Relaxed surfaces of Sm2Cu5Pd5 (Cmmm)

Miller indices refer to the conventional cell with roughly a = 5.3 Å, b = 9.2 Å, c = 8.2 Å. A slab's termination, or an adsorbate's site, needn't be the most stable one. Unless it was free, the lattice is the bulk crystal's, which may come from another functional.

A (110) slab (15 Cu, 15 Pd and 6 Sm atoms), relaxed in r2SCAN with the first 12 atoms held:
36
Lattice="5.2428 0 0 0 8.1061 0 0 0 27.7811" pbc="T T F"
Pd 0.165 0 12.362
Sm 2.786 2.065 12.362
Pd 0.165 4.053 12.362
Sm 2.786 6.041 12.362
Cu 0.17 1.999 13.935
Cu 0.17 6.107 13.935
Pd 1.558 0 14.677
Cu 4.179 0 14.677
Pd 1.558 4.053 14.677
Pd 4.179 4.053 14.677
Cu 2.945 1.999 15.42
Cu 2.945 6.107 15.42
Pd 2.888 4.053 7.647
Pd 2.297 0 7.715
Sm 5.149 2.044 8.03
Sm 5.149 6.062 8.03
Cu 2.538 2 9.301
Cu 2.538 6.107 9.301
Pd 1.205 4.053 9.799
Pd 3.973 0 9.966
Cu 1.34 0 10.066
Pd 3.834 4.053 10.168
Cu 0.128 2.009 10.848
Cu 0.128 6.097 10.848
Pd 2.989 0 16.97
Sm 0.393 2.067 16.995
Pd 2.849 4.053 17.037
Sm 0.393 6.04 16.995
Cu 3.094 2.004 18.687
Cu 3.094 6.102 18.687
Pd 4.593 0 19.082
Pd 4.621 4.053 19.07
Cu 1.878 0 19.238
Pd 1.958 4.053 19.54
Cu 0.641 1.974 19.835
Cu 0.641 6.132 19.835

A (101) slab (25 Cu, 25 Pd and 10 Sm atoms), relaxed in r2SCAN with the first 14 atoms held:
60
Lattice="8.9853 0 0 0 9.7428 0 0 0 26.7024" pbc="T T F"
Pd 4.493 3.372 12.227
Cu 0 8.244 12.227
Cu 1.44 0.164 13.336
Cu 7.545 0.164 13.336
Sm 0 5.026 13.33
Sm 4.493 0.219 13.373
Pd 2.246 2.623 13.351
Pd 6.739 2.623 13.351
Cu 3.053 5.081 13.367
Cu 5.933 5.081 13.367
Pd 2.246 7.494 13.351
Pd 6.739 7.494 13.351
Pd 0 1.873 14.475
Cu 4.493 6.744 14.475
Cu 0 1.467 8.046
Cu 1.465 3.239 8.76
Cu 7.52 3.239 8.76
Pd 2.193 0.763 8.903
Pd 6.793 0.763 8.903
Cu 3.243 8.085 8.853
Cu 5.742 8.085 8.853
Pd 2.727 5.642 9.002
Pd 6.259 5.642 9.002
Sm 0 8.146 9.143
Sm 4.493 3.269 9.238
Pd 0 5.147 9.595
Cu 4.493 0.07 10.022
Sm 0 1.766 11.04
Cu 3.01 1.629 11.148
Cu 5.975 1.629 11.148
Pd 2.075 4.084 11.106
Pd 6.91 4.084 11.106
Cu 1.423 6.533 11.125
Cu 7.562 6.533 11.125
Pd 2.253 8.941 11.07
Pd 6.733 8.941 11.07
Sm 4.493 6.605 11.186
Cu 3.059 8.452 15.531
Cu 5.926 8.452 15.531
Pd 2.396 1.164 15.585
Pd 6.59 1.164 15.585
Sm 4.493 3.5 15.579
Cu 1.464 3.596 15.622
Cu 7.521 3.596 15.622
Pd 2.192 6.047 15.618
Pd 6.793 6.047 15.618
Sm 0 8.347 15.634
Cu 0 5.144 16.78
Pd 4.493 0.122 16.999
Sm 0 1.817 17.483
Sm 4.493 6.886 17.54
Pd 1.959 9.35 17.724
Pd 7.027 9.35 17.724
Pd 2.559 4.501 17.751
Pd 6.426 4.501 17.751
Cu 3.164 2.073 17.866
Cu 5.821 2.073 17.866
Cu 1.338 6.844 17.919
Cu 7.648 6.844 17.919
Pd 0 8.524 19.19

A (021) slab (30 Cu, 30 Pd and 12 Sm atoms), relaxed in r2SCAN with the first 26 atoms held:
72
Lattice="9.6538 0 0 3.0261 10.3777 0 0 0 27.2485" pbc="T T F"
Sm 3.247 4.683 11.66
Sm 4.76 9.872 11.66
Cu 6.555 0.904 12.36
Cu 8.068 6.093 12.36
Pd 4.16 1.602 12.623
Pd 8.987 1.602 12.623
Pd 9.743 4.196 12.623
Pd 5.673 6.791 12.623
Pd 10.5 6.791 12.623
Pd 11.256 9.385 12.623
Cu 1.765 2.3 12.887
Cu 3.278 7.489 12.887
Sm 6.585 3.71 13.587
Sm 8.099 8.899 13.587
Cu 1.771 5.114 14.297
Cu 3.284 10.303 14.297
Pd 2.736 0.61 14.588
Cu 7.563 0.61 14.588
Pd 3.493 3.204 14.588
Pd 4.249 5.799 14.588
Cu 9.076 5.799 14.588
Pd 5.006 8.393 14.588
Cu 5.215 1.294 14.878
Cu 6.728 6.483 14.878
Sm 10.054 2.698 15.589
Sm 11.567 7.887 15.589
Sm 4.524 1.5 8.191
Cu 9.402 2.883 8.511
Pd 6.963 3.271 8.537
Pd 8.591 9.108 8.514
Cu 10.817 8.098 8.582
Pd 1.421 0.969 8.834
Pd 2.181 3.608 8.847
Pd 2.746 6.164 8.91
Pd 3.54 8.885 8.891
Cu 4.616 4.424 8.99
Cu 6.034 9.342 9.01
Sm 8.014 0.49 9.765
Sm 9.551 5.641 9.857
Cu 4.735 7.074 10.219
Cu 3.023 1.923 10.508
Pd 6.429 5.153 10.609
Pd 7.21 7.744 10.598
Pd 5.554 2.619 10.653
Cu 10.375 2.602 10.692
Cu 2.294 7.78 10.739
Pd 7.817 10.355 10.67
Cu 8.049 3.252 10.871
Cu 9.601 8.489 10.851
Cu 6.799 9.294 16.21
Cu 5.206 4.099 16.285
Pd 6.981 2.206 16.529
Pd 7.651 4.799 16.485
Pd 8.438 7.407 16.489
Cu 8.711 0.288 16.642
Pd 2.776 4.82 16.556
Pd 4.418 9.952 16.64
Pd 9.254 9.967 16.553
Cu 10.019 5.511 17.093
Sm 3.607 1.749 17.372
Sm 5.154 6.955 17.353
Cu 8.704 3.305 18.227
Cu 10.088 8.14 18.245
Cu 6.238 3.683 18.423
Cu 7.729 9.152 18.411
Pd 0.546 1.276 18.52
Pd 2.346 6.457 18.516
Pd 2.792 9.05 18.547
Pd 1.543 3.711 18.551
Cu 4.019 4.456 18.72
Cu 5.423 9.712 18.87
Sm 7.351 0.685 19.001

A (111) slab (30 Cu, 30 Pd and 12 Sm atoms), relaxed in r2SCAN with the first 26 atoms held:
72
Lattice="9.6538 0 0 -2.6685 10.1404 0 0 0 27.5243" pbc="T T F"
Sm 1.734 0.456 11.751
Sm 0.4 5.527 11.751
Cu 5.215 4.089 12.39
Cu 3.88 9.159 12.39
Pd 8.23 0.896 12.738
Pd 2.736 3.431 12.738
Cu 7.563 3.431 12.738
Pd 6.896 5.966 12.738
Pd 1.402 8.501 12.738
Cu 6.229 8.501 12.738
Cu 0.258 2.773 13.085
Cu -1.077 7.843 13.085
Sm 5.072 1.335 13.724
Sm 3.738 6.405 13.724
Cu -1.082 4.972 14.374
Cu -2.417 10.042 14.374
Pd 1.98 1.791 14.748
Pd 1.312 4.326 14.748
Pd 6.139 4.326 14.748
Pd 0.645 6.861 14.748
Pd -0.022 9.397 14.748
Pd 4.805 9.397 14.748
Cu 3.707 3.681 15.123
Cu 2.373 8.751 15.123
Sm 8.541 2.248 15.773
Sm 7.206 7.318 15.773
Sm 1.915 8.845 8.209
Cu 6.755 7.445 8.331
Cu 7.962 2.301 8.476
Pd 5.717 1.296 8.678
Pd 4.36 6.919 8.698
Cu 0.662 1.653 8.811
Cu -0.537 6.81 8.792
Pd -1.256 9.381 8.835
Pd -0.173 4.34 8.895
Cu 3.04 1.145 9.042
Cu 1.773 5.955 9.036
Sm 5.337 9.704 9.83
Sm 6.617 4.723 9.869
Cu 1.818 3.296 10.198
Cu 0.329 8.291 10.492
Pd 4.246 2.679 10.578
Pd 2.767 7.69 10.639
Pd 7.581 7.602 10.703
Pd 4.713 0.111 10.841
Pd -0.639 2.547 10.76
Pd 3.48 5.177 10.787
Cu 6.568 1.917 11.064
Cu 5.153 7.019 11.145
Cu 3.742 0.749 16.401
Cu 2.362 5.846 16.451
Cu 6.119 0.138 16.702
Pd 5.388 2.615 16.733
Pd -0.196 5.296 16.737
Pd 4.162 7.7 16.698
Pd 1.225 0.272 16.816
Cu 4.698 5.16 16.765
Cu 5.815 9.691 17.02
Cu 7.015 4.509 17.286
Sm 2.18 3.019 17.578
Sm 0.822 8.104 17.652
Cu 7.081 1.715 18.376
Cu 5.838 6.549 18.389
Pd -0.63 3.392 18.537
Pd -2.159 8.467 18.566
Pd 4.707 0.62 18.732
Pd 3.29 6.286 18.771
Pd -1.411 6.007 18.936
Pd 9.374 0.844 18.98
Cu 1.021 5.352 18.983
Cu 2.252 0.229 19.114
Sm 4.345 9.016 19.297

A (010) slab (15 Cu, 15 Pd and 6 Sm atoms), relaxed in r2SCAN with the first 12 atoms held:
36
Lattice="5.4049 0 0 0 8.1061 0 0 0 27.4981" pbc="T T F"
Cu 2.702 1.999 12.223
Cu 2.702 6.107 12.223
Pd 1.351 0 13.029
Pd 4.054 0 13.029
Pd 1.351 4.053 13.029
Pd 4.054 4.053 13.029
Cu 0 1.999 13.836
Cu 0 6.107 13.836
Cu 0 0 15.275
Sm 2.702 2.065 15.275
Pd 0 4.053 15.275
Sm 2.702 6.041 15.275
Cu 0 1.982 7.899
Cu 0 6.124 7.899
Pd 1.314 4.053 8.508
Pd 4.091 4.053 8.508
Pd 1.314 0 8.749
Pd 4.091 0 8.749
Cu 2.702 2.029 9.174
Cu 2.702 6.078 9.174
Sm 0 2.084 10.715
Pd 2.702 4.053 10.746
Sm 0 6.022 10.715
Cu 2.702 0 10.829
Cu 0 1.999 16.643
Cu 0 6.107 16.643
Pd 1.346 0 17.556
Pd 4.059 0 17.556
Pd 1.349 4.053 17.612
Pd 4.056 4.053 17.612
Cu 2.702 2.027 18.358
Cu 2.702 6.079 18.358
Sm 0 2.076 19.432
Sm 0 6.03 19.432
Cu 2.702 0 19.72
Pd 2.702 4.053 19.964

A (100) slab (20 Cu, 20 Pd and 8 Sm atoms), relaxed in r2SCAN with the first 20 atoms held:
48
Lattice="8.1061 0 0 0 8.9853 0 0 0 26.2699" pbc="T T F"
Cu 0 0 11.784
Pd 4.053 0 11.784
Cu 1.999 1.44 11.784
Cu 6.107 1.44 11.784
Sm 2.065 4.493 11.784
Sm 6.041 4.493 11.784
Cu 1.999 7.545 11.784
Cu 6.107 7.545 11.784
Pd 0 2.246 13.135
Pd 4.053 2.246 13.135
Pd 0 6.739 13.135
Pd 4.053 6.739 13.135
Sm 2.065 0 14.486
Sm 6.041 0 14.486
Cu 1.999 3.053 14.486
Cu 6.107 3.053 14.486
Cu 0 4.493 14.486
Pd 4.053 4.493 14.486
Cu 1.999 5.933 14.486
Cu 6.107 5.933 14.486
Pd 4.053 1.688 7.944
Pd 4.053 7.297 7.944
Pd 4.053 4.493 8.796
Cu 1.987 3.097 9.055
Cu 6.119 3.097 9.055
Cu 1.987 5.888 9.055
Cu 6.119 5.888 9.055
Sm 2.158 0 9.318
Sm 5.948 0 9.318
Cu 0 4.493 9.308
Pd 0 2.175 10.335
Pd 0 6.81 10.335
Pd 4.053 2.393 10.473
Pd 4.053 6.592 10.473
Pd 0 2.191 15.817
Pd 0 6.794 15.817
Pd 4.053 2.347 15.999
Pd 4.053 6.638 15.999
Sm 1.988 4.493 16.949
Sm 6.119 4.493 16.949
Pd 4.053 0 17.054
Cu 0 0 17.185
Cu 1.982 1.399 17.24
Cu 6.124 1.399 17.24
Cu 1.982 7.586 17.24
Cu 6.124 7.586 17.24
Pd 0 2.936 18.329
Pd 0 6.049 18.329

A (130) slab (20 Cu, 20 Pd and 8 Sm atoms), relaxed in r2SCAN with the first 24 atoms held:
48
Lattice="8.1061 0 0 0 9.269 0 0 0 24.6796" pbc="T T F"
Cu 1.999 3.062 10.35
Cu 6.107 3.062 10.35
Sm 2.065 0 10.4
Sm 6.041 0 10.4
Pd 0 4.634 10.4
Pd 4.053 4.634 10.4
Cu 1.999 6.207 10.451
Cu 6.107 6.207 10.451
Pd 0 2.271 11.71
Pd 4.053 2.271 11.71
Cu 0 6.905 11.71
Pd 4.053 6.905 11.71
Sm 2.065 4.541 13.02
Sm 6.041 4.541 13.02
Cu 1.999 7.603 12.97
Cu 6.107 7.603 12.97
Pd 0 9.176 13.02
Pd 4.053 9.176 13.02
Cu 1.999 1.48 13.07
Cu 6.107 1.48 13.07
Cu 0 2.178 14.33
Pd 4.053 2.178 14.33
Pd 0 6.812 14.33
Pd 4.053 6.812 14.33
Cu 2.017 7.892 7.795
Cu 6.089 7.892 7.795
Cu 1.974 1.591 7.884
Cu 6.132 1.591 7.884
Pd 4.053 0.08 8.037
Pd 0 0.109 8.137
Sm 2.076 4.756 8.107
Sm 6.03 4.756 8.107
Pd 4.053 2.573 8.81
Pd 4.053 6.836 8.881
Cu 0 2.451 9.033
Pd 0 6.873 8.956
Pd 0 4.418 15.549
Sm 2.086 9.082 15.525
Sm 6.02 9.082 15.525
Cu 2.018 2.88 15.708
Cu 6.088 2.88 15.708
Pd 4.053 4.465 15.667
Cu 2.047 5.992 15.773
Cu 6.06 5.992 15.773
Pd 0 1.589 16.727
Cu 0 6.886 16.783
Pd 4.053 1.519 16.855
Pd 4.053 7.37 16.886

A (131) slab (25 Cu, 25 Pd and 10 Sm atoms), relaxed in r2SCAN with the first 24 atoms held:
60
Lattice="9.269 0 0 4.5414 8.5189 0 0 0 27.3574" pbc="T T F"
Pd 4.634 3.857 11.469
Cu 6.905 8.116 11.469
Pd 11.54 8.116 11.469
Sm 9.269 5.748 12.081
Cu 6.207 5.827 12.053
Cu 12.331 5.796 12.149
Pd 2.364 3.454 12.716
Pd 6.998 3.454 12.716
Pd 4.634 7.713 12.716
Cu 1.666 1.112 13.282
Cu 7.789 1.081 13.378
Sm 4.728 1.159 13.351
Pd 9.362 3.051 13.962
Pd 6.998 7.31 13.962
Cu 11.633 7.31 13.962
Cu 10.935 5.021 14.546
Sm 4.728 4.943 14.573
Cu 7.789 4.99 14.642
Pd 2.457 2.648 15.208
Pd 7.091 2.648 15.208
Pd 9.362 6.908 15.208
Cu 6.393 0.306 15.775
Sm 9.455 0.354 15.844
Cu 3.248 0.275 15.871
Pd 2.918 5.099 7.817
Pd 6.149 5.087 7.852
Pd 9.093 0.833 8.128
Cu 1.503 2.785 8.251
Cu 7.516 2.762 8.298
Sm 4.514 2.885 8.683
Pd 9.211 4.697 8.837
Cu 6.843 0.474 9.047
Pd 2.221 0.446 9.065
Cu 7.649 6.623 9.523
Cu 10.712 6.641 9.458
Sm 4.54 6.713 9.66
Pd 6.984 4.293 10.211
Pd 11.49 4.295 10.216
Pd 9.162 8.508 10.299
Sm 9.27 2.06 10.76
Cu 6.217 1.93 10.858
Cu 3.035 1.876 10.951
Pd 4.81 2.276 16.411
Cu 7.042 6.544 16.416
Pd 11.783 6.542 16.435
Sm 9.428 4.079 16.924
Cu 6.481 4.233 16.979
Cu 3.144 4.167 17.072
Pd 4.846 6.034 17.739
Pd 6.992 1.758 17.907
Pd 2.745 1.764 17.968
Sm 9.444 7.973 18.058
Cu 6.363 7.976 18.317
Cu 12.537 7.967 18.426
Pd 9.514 1.418 18.65
Pd 7.533 5.711 18.758
Cu 11.691 5.66 18.814
Sm 4.893 3.412 19.12
Cu 8.225 3.421 19.438
Cu 10.807 3.52 19.361

A (201) slab (20 Cu, 20 Pd and 8 Sm atoms), relaxed in r2SCAN with the first 19 atoms held:
48
Lattice="8.9853 0 0 4.4927 8.5447 0 0 0 25.715" pbc="T T F"
Cu 3.053 5.794 10.943
Cu 5.933 5.794 10.943
Pd 2.246 3.418 11.576
Pd 6.739 3.418 11.576
Cu 4.493 7.69 11.576
Cu 1.44 1.042 12.208
Cu 7.545 1.042 12.208
Sm 4.493 1.104 12.229
Pd 8.985 2.99 12.857
Pd 6.739 7.263 12.857
Pd 11.232 7.263 12.857
Sm 4.493 4.876 13.486
Cu 7.545 4.939 13.507
Cu 10.425 4.939 13.507
Pd 2.246 2.563 14.139
Pd 6.739 2.563 14.139
Cu 8.985 6.835 14.139
Cu 3.053 0.187 14.772
Cu 5.933 0.187 14.772
Pd 1.523 0.357 7.921
Pd 7.463 0.357 7.921
Cu 7.712 6.749 8.387
Cu 10.258 6.749 8.387
Sm 4.493 6.657 8.647
Cu 4.493 0.148 9.062
Pd 7.137 4.403 9.103
Pd 10.834 4.403 9.103
Cu 2.986 1.984 9.513
Cu 6 1.984 9.513
Sm 8.985 2.045 9.791
Pd 4.493 3.921 10.079
Pd 6.796 8.147 10.313
Pd 11.174 8.147 10.313
Sm 8.985 5.829 10.974
Sm 8.985 0.255 14.812
Pd 4.493 2.08 15.565
Pd 6.872 6.36 15.555
Pd 11.098 6.36 15.555
Sm 8.985 3.904 15.869
Cu 3.069 4.076 16.095
Cu 5.917 4.076 16.095
Cu 4.493 6.002 16.388
Pd 2.045 1.673 16.639
Pd 6.94 1.673 16.639
Sm 8.985 8.05 17.007
Cu 5.785 7.864 17.264
Cu 12.186 7.864 17.264
Pd 8.985 1.273 18.16

A (112) slab (20 Cu, 20 Pd and 8 Sm atoms), relaxed in r2SCAN with the first 16 atoms held:
48
Lattice="5.2428 0 0 -0.3292 12.3091 0 0 0 26.674" pbc="T T F"
Pd 5.078 3.485 11.29
Pd 2.292 9.64 11.29
Cu 5.073 5.986 11.758
Cu 2.287 12.177 11.799
Pd 1.228 1.743 12.815
Cu 3.85 1.743 12.815
Sm 2.457 4.845 12.844
Pd 1.064 7.897 12.815
Pd 3.685 7.897 12.815
Sm 4.914 10.949 12.786
Cu 5.084 3.618 13.83
Cu 2.298 9.809 13.872
Pd 2.621 0 14.34
Pd -0.165 6.155 14.34
Cu 2.616 2.501 14.808
Cu -0.17 8.692 14.849
Cu 2.12 4.316 7.935
Cu -0.228 10.454 7.872
Pd 2.164 7.024 8.349
Pd -0.019 1.01 8.369
Cu 5.077 3.468 8.632
Cu 2.045 9.507 8.649
Pd 3.464 11.394 9.629
Sm 2.407 2.056 9.806
Pd 3.575 5.169 9.806
Cu 0.98 5.257 9.793
Sm 4.818 8.273 9.852
Pd 0.827 11.39 9.904
Cu 2.251 7.087 10.809
Cu 4.995 0.958 10.86
Sm -0.005 1.309 15.795
Pd 1.351 4.488 15.808
Sm 2.493 7.424 15.802
Cu 1.071 10.583 15.828
Pd 3.693 10.597 15.872
Pd 3.974 4.293 15.975
Cu 2.609 0.21 16.874
Cu -0.082 6.379 16.888
Pd -0.133 8.916 17.433
Pd 2.46 2.688 17.504
Cu -0.057 11.411 17.847
Cu 2.716 5.255 17.948
Sm 0.052 3.875 18.514
Sm 2.513 10.111 18.528
Pd 4.324 1.129 18.642
Pd 1.504 7.276 18.694
Cu 4.019 7.121 18.828
Pd 1.672 0.705 19.109

A (011) slab (40 Cu, 40 Pd and 16 Sm atoms), relaxed in r2SCAN with the first 36 atoms held:
96
Lattice="10.8099 0 0 0 12.1015 0 0 0 27.4976" pbc="T T F"
Pd 1.351 4.383 12.244
Pd 4.054 4.383 12.244
Pd 6.756 4.383 12.244
Pd 9.459 4.383 12.244
Sm 2.702 7.382 12.215
Sm 8.107 7.382 12.215
Pd 1.351 10.434 12.244
Pd 4.054 10.434 12.244
Pd 6.756 10.434 12.244
Pd 9.459 10.434 12.244
Sm 0 1.383 12.273
Sm 5.405 1.383 12.273
Cu 2.702 0.27 13.188
Cu 8.107 0.27 13.188
Cu 0 6.358 13.229
Cu 5.405 6.358 13.229
Pd 2.702 2.715 13.749
Pd 8.107 2.715 13.749
Cu 0 8.766 13.749
Cu 5.405 8.766 13.749
Cu 2.702 5.16 14.31
Cu 8.107 5.16 14.31
Cu 0 11.174 14.268
Cu 5.405 11.174 14.268
Sm 0 4.046 15.225
Sm 5.405 4.046 15.225
Pd 1.351 1.047 15.253
Pd 4.054 1.047 15.253
Pd 6.756 1.047 15.253
Pd 9.459 1.047 15.253
Pd 1.351 7.098 15.253
Pd 4.054 7.098 15.253
Pd 6.756 7.098 15.253
Pd 9.459 7.098 15.253
Sm 2.702 10.149 15.282
Sm 8.107 10.149 15.282
Pd 8.278 9.508 7.723
Cu 0.021 3.38 7.968
Cu 10.76 5.75 8.215
Cu 5.314 5.632 8.338
Cu 8.05 11.796 8.4
Cu 2.67 11.561 8.477
Pd 6.59 7.873 9.105
Pd 1.209 7.885 9.151
Pd 1.313 1.509 9.262
Pd 4.067 1.47 9.332
Pd 9.455 1.593 9.276
Pd 3.847 7.615 9.331
Pd 9.257 7.586 9.311
Pd 6.688 1.567 9.398
Sm 10.692 10.746 9.409
Sm 2.594 4.817 9.484
Sm 8.147 4.782 9.512
Sm 5.45 10.777 9.47
Cu 5.324 3.617 10.04
Cu 2.679 9.714 10.101
Cu 8.072 9.666 10.196
Cu 0.007 3.499 10.279
Pd 0.074 6.054 10.687
Pd 5.502 6.072 10.71
Cu 2.671 12.076 10.798
Cu 8.117 12.086 10.785
Cu 2.687 2.396 11.239
Cu 8.134 2.387 11.281
Cu 5.378 8.47 11.306
Cu 10.78 8.469 11.302
Cu 2.729 3.043 16.217
Cu 5.375 9.063 16.196
Cu 10.783 9.061 16.191
Cu 8.092 3.034 16.258
Cu 2.712 5.445 16.712
Cu 8.076 5.455 16.699
Pd 0.097 11.46 16.787
Pd 5.478 11.477 16.811
Cu 5.412 1.931 17.219
Cu 2.667 7.865 17.301
Cu 8.084 7.817 17.396
Cu 10.729 1.813 17.457
Sm 2.742 0.648 17.986
Sm 7.999 0.613 18.014
Sm 0.045 6.755 18.028
Pd 1.283 3.863 18.099
Sm 5.287 6.785 18.088
Pd 4.05 3.837 18.222
Pd 6.718 3.921 18.236
Pd 9.472 3.96 18.165
Pd 3.852 9.945 18.187
Pd 9.252 9.916 18.167
Pd 6.614 9.646 18.347
Pd 1.185 9.659 18.393
Cu 8.075 5.97 19.021
Cu 2.645 5.736 19.097
Cu 10.719 11.899 19.159
Cu 5.355 11.781 19.283
Cu 5.426 2.05 19.53
Pd 2.873 8.023 19.774
